Relaxed structures: P63/mmc WS2(0001) on F-43m GaSb(110)

12 cells of WS2(0001) on 4 of GaSb(110), with [11-20] along [001]; the film is strained by +5.0% and −3.5% in the plane and +0.4% along its normal. The learned potential PET-MAD placed the film on the substrate, for up to three pairs of terminations. DFT then relaxed up to 6 Å on each side of the interface, with the rest of the substrate held and the rest of the film rigid, and the same atoms of each slab alone.

The interface (44 Ga, 96 S, 44 Sb and 48 W atoms), relaxed in r2SCAN+rVV10:
232
Lattice="0 6.1097 0 -17.2809 0 0 0 0 60.48" pbc="T T F"
Sb -15.126 1.736 6.712
Sb -10.806 1.736 6.712
Sb -6.486 1.736 6.712
Sb -2.166 1.736 6.712
Ga -12.968 0.458 7.492
Ga -8.648 0.458 7.492
Ga -4.328 0.458 7.492
Ga -0.007 0.458 7.492
Ga -15.116 3.026 9.049
Ga -10.796 3.026 9.049
Ga -6.476 3.026 9.049
Ga -2.155 3.026 9.049
Sb -17.278 4.568 9.177
Sb -12.958 4.568 9.177
Sb -8.637 4.568 9.177
Sb -4.317 4.568 9.177
Ga -17.278 0.015 11.32
Ga -12.958 0.015 11.32
Ga -8.637 0.015 11.32
Ga -4.317 0.015 11.32
Sb -15.118 1.552 11.284
Sb -10.797 1.552 11.284
Sb -6.477 1.552 11.284
Sb -2.157 1.552 11.284
Ga -15.121 3.055 13.466
Ga -10.801 3.055 13.466
Ga -6.48 3.055 13.466
Ga -2.16 3.055 13.466
Sb -12.961 4.582 13.466
Sb -8.64 4.582 13.466
Sb -4.32 4.582 13.466
Sb 0 4.582 13.466
Ga -12.961 0 15.626
Ga -8.64 0 15.626
Ga -4.32 0 15.626
Ga 0 0 15.626
Sb -15.121 1.527 15.626
Sb -10.801 1.527 15.626
Sb -6.48 1.527 15.626
Sb -2.16 1.527 15.626
Ga -15.121 3.055 17.786
Ga -10.801 3.055 17.786
Ga -6.48 3.055 17.786
Ga -2.16 3.055 17.786
Sb -12.961 4.582 17.786
Sb -8.64 4.582 17.786
Sb -4.32 4.582 17.786
Sb 0 4.582 17.786
Ga -12.961 0 19.946
Ga -8.64 0 19.946
Ga -4.32 0 19.946
Ga 0 0 19.946
Sb -15.121 1.527 19.946
Sb -10.801 1.527 19.946
Sb -6.48 1.527 19.946
Sb -2.16 1.527 19.946
Ga -15.121 3.055 22.107
Ga -10.801 3.055 22.107
Ga -6.48 3.055 22.107
Ga -2.16 3.055 22.107
Sb -12.961 4.582 22.107
Sb -8.64 4.582 22.107
Sb -4.32 4.582 22.107
Sb 0 4.582 22.107
Ga -12.97 0.011 24.247
Ga -8.638 0.011 24.247
Ga -4.323 0.005 24.253
Ga -0.003 0.003 24.254
Sb -15.126 1.54 24.277
Sb -10.804 1.533 24.259
Sb -6.483 1.54 24.277
Sb -2.162 1.535 24.276
Ga -10.807 3.034 26.436
Sb -4.329 4.535 26.394
Sb -0.002 4.536 26.399
Sb -12.968 4.568 26.403
Sb -8.648 4.569 26.403
Ga -15.117 3.01 26.489
Ga -6.497 3.012 26.488
Ga -2.165 2.999 26.493
Ga -17.276 0.411 28.095
Ga -4.34 0.408 28.089
Ga -12.964 0.456 28.098
Ga -8.657 0.459 28.094
Sb -15.132 1.738 28.831
Sb -6.484 1.733 28.826
Sb -2.169 1.691 28.813
Sb -10.811 1.796 28.778
S -16.536 1.438 32.075
S -10.755 1.424 32.111
S -4.984 1.437 32.079
S -13.627 2.965 32.071
S -7.888 2.964 32.071
S -2.116 2.979 32.097
S -16.522 4.492 32.059
S -10.752 4.487 32.076
S -4.992 4.493 32.066
S -13.63 6.017 32.067
S -7.884 6.018 32.067
S -2.115 6.02 32.083
W -12.654 1.435 33.634
W -6.893 1.437 33.619
W -1.14 1.443 33.64
W -15.535 2.965 33.617
W -9.776 2.96 33.642
W -4.011 2.968 33.635
W -12.65 4.489 33.632
W -6.894 4.489 33.621
W -1.13 4.497 33.644
W -15.537 6.02 33.618
W -9.773 6.011 33.647
W -4.012 6.019 33.635
S -16.513 1.439 35.179
S -10.759 1.431 35.201
S -5 1.438 35.184
S -13.642 2.963 35.181
S -7.87 2.962 35.181
S -2.117 2.97 35.199
S -16.506 4.493 35.179
S -10.759 4.485 35.196
S -5.002 4.493 35.183
S -13.643 6.017 35.179
S -7.866 6.018 35.18
S -2.118 6.024 35.195
S -12.597 1.435 38.301
S -6.837 1.435 38.301
S -1.076 1.435 38.301
S -15.477 2.962 38.301
S -9.717 2.962 38.301
S -3.957 2.962 38.301
S -12.597 4.49 38.301
S -6.837 4.49 38.301
S -1.076 4.49 38.301
S -15.477 6.017 38.301
S -9.717 6.017 38.301
S -3.957 6.017 38.301
W -16.455 1.434 39.858
W -10.694 1.434 39.858
W -4.934 1.434 39.858
W -13.575 2.962 39.858
W -7.814 2.962 39.858
W -2.054 2.962 39.858
W -16.455 4.489 39.858
W -10.694 4.489 39.858
W -4.934 4.489 39.858
W -13.575 6.016 39.858
W -7.814 6.016 39.858
W -2.054 6.016 39.858
S -12.6 1.435 41.416
S -6.84 1.435 41.416
S -1.079 1.435 41.416
S -15.48 2.962 41.416
S -9.72 2.962 41.416
S -3.959 2.962 41.416
S -12.6 4.489 41.416
S -6.84 4.489 41.416
S -1.079 4.489 41.416
S -15.48 6.017 41.416
S -9.72 6.017 41.416
S -3.959 6.017 41.416
S -16.458 1.432 44.541
S -10.698 1.432 44.541
S -4.937 1.432 44.541
S -13.578 2.959 44.541
S -7.817 2.959 44.541
S -2.057 2.959 44.541
S -16.458 4.487 44.541
S -10.698 4.487 44.541
S -4.937 4.487 44.541
S -13.578 6.014 44.541
S -7.817 6.014 44.541
S -2.057 6.014 44.541
W -12.6 1.433 46.096
W -6.84 1.433 46.096
W -1.079 1.433 46.096
W -15.48 2.96 46.096
W -9.72 2.96 46.096
W -3.96 2.96 46.096
W -12.6 4.488 46.096
W -6.84 4.488 46.096
W -1.079 4.488 46.096
W -15.48 6.015 46.096
W -9.72 6.015 46.096
W -3.96 6.015 46.096
S -16.457 1.432 47.652
S -10.697 1.432 47.652
S -4.936 1.432 47.652
S -13.577 2.959 47.652
S -7.816 2.959 47.652
S -2.056 2.959 47.652
S -16.457 4.487 47.652
S -10.697 4.487 47.652
S -4.936 4.487 47.652
S -13.577 6.014 47.652
S -7.816 6.014 47.652
S -2.056 6.014 47.652
S -12.57 1.437 50.724
S -6.809 1.437 50.724
S -1.049 1.437 50.724
S -15.45 2.964 50.724
S -9.69 2.964 50.724
S -3.929 2.964 50.724
S -12.57 4.492 50.724
S -6.809 4.492 50.724
S -1.049 4.492 50.724
S -15.45 6.019 50.724
S -9.69 6.019 50.724
S -3.929 6.019 50.724
W -16.43 1.435 52.281
W -10.669 1.435 52.281
W -4.909 1.435 52.281
W -13.549 2.962 52.281
W -7.789 2.962 52.281
W -2.029 2.962 52.281
W -16.43 4.489 52.281
W -10.669 4.489 52.281
W -4.909 4.489 52.281
W -13.549 6.017 52.281
W -7.789 6.017 52.281
W -2.029 6.017 52.281
S -12.574 1.435 53.839
S -6.814 1.435 53.839
S -1.054 1.435 53.839
S -15.454 2.963 53.839
S -9.694 2.963 53.839
S -3.934 2.963 53.839
S -12.574 4.49 53.839
S -6.814 4.49 53.839
S -1.054 4.49 53.839
S -15.454 6.018 53.839
S -9.694 6.018 53.839
S -3.934 6.018 53.839

The strained slab of P63/mmc WS2(0001) alone (96 S and 48 W atoms), relaxed in r2SCAN+rVV10:
144
Lattice="0 6.1097 0 -17.2809 0 0 0 0 35.84" pbc="T T F"
S -16.516 1.438 7.044
S -10.756 1.439 7.044
S -4.995 1.439 7.044
S -13.635 2.966 7.044
S -7.875 2.966 7.045
S -2.115 2.966 7.044
S -16.516 4.494 7.044
S -10.755 4.493 7.044
S -4.995 4.493 7.044
S -13.636 6.021 7.045
S -7.875 6.021 7.044
S -2.115 6.021 7.044
W -12.652 1.439 8.599
W -6.892 1.439 8.599
W -1.132 1.438 8.599
W -15.533 2.966 8.598
W -9.773 2.966 8.599
W -4.012 2.966 8.599
W -12.652 4.494 8.599
W -6.892 4.494 8.599
W -1.132 4.493 8.599
W -15.533 6.021 8.599
W -9.772 6.021 8.599
W -4.012 6.021 8.599
S -16.515 1.439 10.154
S -10.754 1.438 10.154
S -4.994 1.438 10.154
S -13.635 2.966 10.154
S -7.874 2.966 10.154
S -2.114 2.966 10.154
S -16.515 4.493 10.154
S -10.755 4.494 10.154
S -4.994 4.493 10.154
S -13.635 6.021 10.154
S -7.875 6.021 10.154
S -2.114 6.021 10.154
S -12.625 1.444 13.243
S -6.865 1.444 13.243
S -1.105 1.444 13.243
S -15.505 2.971 13.243
S -9.745 2.971 13.243
S -3.985 2.971 13.243
S -12.625 4.499 13.243
S -6.865 4.499 13.243
S -1.105 4.499 13.243
S -15.505 6.026 13.243
S -9.745 6.026 13.243
S -3.985 6.026 13.243
W -16.483 1.443 14.8
W -10.723 1.443 14.8
W -4.962 1.443 14.8
W -13.603 2.971 14.8
W -7.843 2.971 14.8
W -2.082 2.971 14.8
W -16.483 4.498 14.8
W -10.723 4.498 14.8
W -4.962 4.498 14.8
W -13.603 6.026 14.8
W -7.843 6.026 14.8
W -2.082 6.026 14.8
S -12.628 1.444 16.358
S -6.868 1.444 16.358
S -1.107 1.444 16.358
S -15.508 2.971 16.358
S -9.748 2.971 16.358
S -3.988 2.971 16.358
S -12.628 4.499 16.358
S -6.868 4.499 16.358
S -1.107 4.499 16.358
S -15.508 6.026 16.358
S -9.748 6.026 16.358
S -3.988 6.026 16.358
S -16.486 1.441 19.483
S -10.726 1.441 19.483
S -4.966 1.441 19.483
S -13.606 2.969 19.483
S -7.846 2.969 19.483
S -2.086 2.969 19.483
S -16.486 4.496 19.483
S -10.726 4.496 19.483
S -4.966 4.496 19.483
S -13.606 6.023 19.483
S -7.846 6.023 19.483
S -2.086 6.023 19.483
W -12.628 1.442 21.038
W -6.868 1.442 21.038
W -1.108 1.442 21.038
W -15.509 2.97 21.038
W -9.748 2.97 21.038
W -3.988 2.97 21.038
W -12.628 4.497 21.038
W -6.868 4.497 21.038
W -1.108 4.497 21.038
W -15.509 6.024 21.038
W -9.748 6.024 21.038
W -3.988 6.024 21.038
S -16.485 1.441 22.594
S -10.725 1.441 22.594
S -4.965 1.441 22.594
S -13.605 2.969 22.594
S -7.845 2.969 22.594
S -2.084 2.969 22.594
S -16.485 4.496 22.594
S -10.725 4.496 22.594
S -4.965 4.496 22.594
S -13.605 6.024 22.594
S -7.845 6.024 22.594
S -2.084 6.024 22.594
S -12.598 1.446 25.666
S -6.838 1.446 25.666
S -1.077 1.446 25.666
S -15.478 2.973 25.666
S -9.718 2.973 25.666
S -3.958 2.973 25.666
S -12.598 4.501 25.666
S -6.838 4.501 25.666
S -1.077 4.501 25.666
S -15.478 6.028 25.666
S -9.718 6.028 25.666
S -3.958 6.028 25.666
W -16.458 1.444 27.223
W -10.698 1.444 27.223
W -4.937 1.444 27.223
W -13.578 2.971 27.223
W -7.817 2.971 27.223
W -2.057 2.971 27.223
W -16.458 4.499 27.223
W -10.698 4.499 27.223
W -4.937 4.499 27.223
W -13.578 6.026 27.223
W -7.817 6.026 27.223
W -2.057 6.026 27.223
S -12.603 1.445 28.781
S -6.842 1.445 28.781
S -1.082 1.445 28.781
S -15.483 2.972 28.781
S -9.723 2.972 28.781
S -3.962 2.972 28.781
S -12.603 4.5 28.781
S -6.842 4.5 28.781
S -1.082 4.5 28.781
S -15.483 6.027 28.781
S -9.723 6.027 28.781
S -3.962 6.027 28.781
